Relaxed structures: Fm-3m BaF2(111) on Fm-3m PbSe(100)

6 cells of BaF2(111) on 5 of PbSe(100), with [10-1] along [011]; the film is strained by −0.2% and −3.9% in the plane and +1.9% along its normal. The learned potential PET-MAD placed the film on the substrate, for up to three pairs of terminations. DFT then relaxed up to 6 Å on each side of the interface, with the rest of the substrate held and the rest of the film rigid, and the same atoms of each slab alone.

The interface (36 Ba, 72 F, 40 Pb and 40 Se atoms), relaxed in r2SCAN+rVV10:
188
Lattice="4.3452 0 0 0 21.726 0 0 0 57.6" pbc="T T F"
Pb 2.167 2.171 6.778
Se 4.343 4.338 6.757
Pb 2.167 6.516 6.778
Se 4.343 8.683 6.757
Pb 2.167 10.861 6.778
Se 4.343 13.028 6.757
Pb 2.167 15.206 6.778
Se 4.343 17.373 6.757
Pb 2.167 19.552 6.778
Se 4.343 21.718 6.757
Pb 4.342 0 9.655
Se 2.168 2.169 9.662
Pb 4.342 4.345 9.655
Se 2.168 6.514 9.662
Pb 4.342 8.69 9.655
Se 2.168 10.859 9.662
Pb 4.342 13.035 9.655
Se 2.168 15.204 9.662
Pb 4.342 17.381 9.655
Se 2.168 19.55 9.662
Se 0 0 12.864
Pb 2.173 2.173 12.864
Se 0 4.345 12.864
Pb 2.173 6.518 12.864
Se 0 8.69 12.864
Pb 2.173 10.863 12.864
Se 0 13.036 12.864
Pb 2.173 15.208 12.864
Se 0 17.381 12.864
Pb 2.173 19.553 12.864
Pb 0 0 15.936
Se 2.173 2.173 15.936
Pb 0 4.345 15.936
Se 2.173 6.518 15.936
Pb 0 8.69 15.936
Se 2.173 10.863 15.936
Pb 0 13.036 15.936
Se 2.173 15.208 15.936
Pb 0 17.381 15.936
Se 2.173 19.553 15.936
Se 0 0 19.009
Pb 2.173 2.173 19.009
Se 0 4.345 19.009
Pb 2.173 6.518 19.009
Se 0 8.69 19.009
Pb 2.173 10.863 19.009
Se 0 13.036 19.009
Pb 2.173 15.208 19.009
Se 0 17.381 19.009
Pb 2.173 19.553 19.009
Pb 0 0 22.081
Se 2.173 2.173 22.081
Pb 0 4.345 22.081
Se 2.173 6.518 22.081
Pb 0 8.69 22.081
Se 2.173 10.863 22.081
Pb 0 13.036 22.081
Se 2.173 15.208 22.081
Pb 0 17.381 22.081
Se 2.173 19.553 22.081
Se 0.001 8.718 25.248
Pb 2.178 10.883 25.217
Se 4.336 13.05 25.219
Pb 2.164 15.206 25.21
Se 4.343 17.366 25.2
Pb 2.16 19.524 25.234
Pb 2.174 2.156 25.264
Se 4.345 4.346 25.274
Pb 2.165 6.54 25.266
Se 4.332 21.702 25.254
Pb 0.063 4.335 28.144
Pb 4.233 13.056 28.149
Pb 0.115 17.332 28.146
Se 2.196 2.157 28.18
Se 2.146 6.555 28.169
Pb 0.053 8.751 28.159
Se 2.191 10.906 28.166
Se 2.167 15.215 28.194
Se 2.139 19.511 28.194
Pb 4.194 21.647 28.15
F 3.291 13.431 30.829
F 0.883 17.173 30.798
F 0.867 9.74 30.891
F 3.29 20.86 30.929
F 0.9 2.676 31.062
F 3.265 6.195 31.114
Ba 3.098 11 31.749
Ba 1.064 14.694 31.721
Ba 3.1 18.376 31.746
Ba 1.078 0.248 31.853
Ba 3.105 3.791 31.897
Ba 1.06 7.367 31.864
F 0.967 12.24 32.687
F 3.204 15.892 32.673
F 0.959 19.489 32.738
F 3.22 1.356 32.837
F 3.193 8.62 32.79
F 0.966 4.965 32.852
F 3.153 11.094 34.443
F 1.015 14.709 34.412
F 3.15 18.322 34.432
F 1.02 0.204 34.497
F 3.153 3.826 34.533
F 1.011 7.462 34.508
Ba 3.177 8.641 35.438
Ba 0.987 12.256 35.403
Ba 3.179 15.879 35.403
Ba 0.986 19.497 35.428
Ba 3.181 1.394 35.465
Ba 0.988 5.017 35.465
F 0.997 2.573 36.377
F 3.169 6.194 36.377
F 0.997 9.815 36.377
F 3.169 13.436 36.377
F 0.997 17.057 36.377
F 3.169 20.678 36.377
F 3.171 1.415 38.129
F 0.999 5.036 38.129
F 3.171 8.657 38.129
F 0.999 12.278 38.129
F 3.171 15.899 38.129
F 0.999 19.52 38.129
Ba 0.997 2.598 39.065
Ba 3.17 6.219 39.065
Ba 0.997 9.84 39.065
Ba 3.17 13.461 39.065
Ba 0.997 17.082 39.065
Ba 3.17 20.703 39.065
F 0.997 0.159 40
F 3.169 3.78 40
F 0.997 7.401 40
F 3.169 11.022 40
F 0.997 14.643 40
F 3.169 18.264 40
F 0.999 2.622 41.751
F 3.171 6.243 41.751
F 0.999 9.864 41.751
F 3.171 13.485 41.751
F 0.999 17.106 41.751
F 3.171 20.727 41.751
Ba 0.997 0.184 42.688
Ba 3.17 3.805 42.688
Ba 0.997 7.426 42.688
Ba 3.17 11.047 42.688
Ba 0.997 14.668 42.688
Ba 3.17 18.289 42.688
F 3.169 1.366 43.623
F 0.997 4.987 43.623
F 3.169 8.608 43.623
F 0.997 12.229 43.623
F 3.169 15.85 43.623
F 0.997 19.471 43.623
F 0.999 0.208 45.374
F 3.171 3.829 45.374
F 0.999 7.45 45.374
F 3.171 11.071 45.374
F 0.999 14.692 45.374
F 3.171 18.313 45.374
Ba 3.167 1.383 46.322
Ba 0.994 5.004 46.322
Ba 3.167 8.625 46.322
Ba 0.994 12.246 46.322
Ba 3.167 15.867 46.322
Ba 0.994 19.488 46.322
F 0.997 2.561 47.275
F 3.17 6.182 47.275
F 0.997 9.803 47.275
F 3.17 13.424 47.275
F 0.997 17.045 47.275
F 3.17 20.666 47.275
F 3.17 1.398 48.984
F 0.997 5.019 48.984
F 3.17 8.639 48.984
F 0.997 12.26 48.984
F 3.17 15.881 48.984
F 0.997 19.502 48.984
Ba 0.995 2.579 49.941
Ba 3.167 6.2 49.941
Ba 0.995 9.821 49.941
Ba 3.167 13.442 49.941
Ba 0.995 17.063 49.941
Ba 3.167 20.684 49.941
F 0.997 0.143 50.826
F 3.169 3.764 50.826
F 0.997 7.385 50.826
F 3.169 11.006 50.826
F 0.997 14.627 50.826
F 3.169 18.248 50.826

The strained slab of Fm-3m BaF2(111) alone (36 Ba and 72 F atoms), relaxed in r2SCAN+rVV10:
108
Lattice="4.3452 0 0 0 21.726 0 0 0 33.6" pbc="T T F"
F 3.168 13.497 6.85
F 0.996 2.635 6.856
F 3.17 6.254 6.85
F 0.996 9.876 6.852
F 0.997 17.118 6.85
F 3.171 20.74 6.855
Ba 0.995 0.196 7.739
Ba 3.167 3.817 7.74
Ba 0.994 7.438 7.736
Ba 3.166 11.059 7.736
Ba 0.992 14.679 7.735
Ba 3.167 18.3 7.736
F 3.168 1.379 8.695
F 0.993 4.998 8.694
F 3.167 8.62 8.693
F 0.996 12.241 8.691
F 3.167 15.86 8.691
F 0.996 19.482 8.693
F 0.997 0.219 10.402
F 3.166 3.841 10.403
F 0.996 7.464 10.401
F 3.169 11.082 10.399
F 0.995 14.703 10.401
F 3.169 18.325 10.401
Ba 3.167 1.393 11.357
Ba 0.991 5.016 11.356
Ba 3.166 8.636 11.354
Ba 0.996 12.256 11.354
Ba 3.166 15.878 11.354
Ba 0.993 19.5 11.356
F 0.995 2.571 12.301
F 3.167 6.192 12.301
F 0.995 9.813 12.301
F 3.167 13.434 12.301
F 0.995 17.055 12.301
F 3.167 20.676 12.301
F 3.169 1.413 14.052
F 0.997 5.034 14.052
F 3.169 8.655 14.052
F 0.997 12.276 14.052
F 3.169 15.897 14.052
F 0.997 19.518 14.052
Ba 0.995 2.596 14.989
Ba 3.168 6.217 14.989
Ba 0.995 9.838 14.989
Ba 3.168 13.459 14.989
Ba 0.995 17.08 14.989
Ba 3.168 20.701 14.989
F 0.995 0.157 15.924
F 3.167 3.778 15.924
F 0.995 7.399 15.924
F 3.167 11.02 15.924
F 0.995 14.641 15.924
F 3.167 18.262 15.924
F 0.997 2.62 17.675
F 3.169 6.241 17.675
F 0.997 9.862 17.675
F 3.169 13.483 17.675
F 0.997 17.104 17.675
F 3.169 20.725 17.675
Ba 0.995 0.182 18.611
Ba 3.168 3.803 18.611
Ba 0.995 7.424 18.611
Ba 3.168 11.045 18.611
Ba 0.995 14.666 18.611
Ba 3.168 18.287 18.611
F 3.167 1.364 19.546
F 0.995 4.985 19.546
F 3.167 8.606 19.546
F 0.995 12.227 19.546
F 3.167 15.848 19.546
F 0.995 19.469 19.546
F 0.997 0.206 21.297
F 3.169 3.827 21.297
F 0.997 7.448 21.297
F 3.169 11.069 21.297
F 0.997 14.69 21.297
F 3.169 18.311 21.297
Ba 3.164 1.381 22.246
Ba 0.992 5.002 22.246
Ba 3.164 8.623 22.246
Ba 0.992 12.244 22.246
Ba 3.164 15.865 22.246
Ba 0.992 19.486 22.246
F 0.995 2.559 23.199
F 3.168 6.18 23.199
F 0.995 9.801 23.199
F 3.168 13.422 23.199
F 0.995 17.043 23.199
F 3.168 20.664 23.199
F 3.168 1.395 24.908
F 0.995 5.016 24.908
F 3.168 8.637 24.908
F 0.995 12.258 24.908
F 3.168 15.879 24.908
F 0.995 19.5 24.908
Ba 0.993 2.577 25.865
Ba 3.165 6.198 25.865
Ba 0.993 9.819 25.865
Ba 3.165 13.44 25.865
Ba 0.993 17.061 25.865
Ba 3.165 20.682 25.865
F 0.995 0.141 26.75
F 3.167 3.762 26.75
F 0.995 7.383 26.75
F 3.167 11.004 26.75
F 0.995 14.625 26.75
F 3.167 18.246 26.75
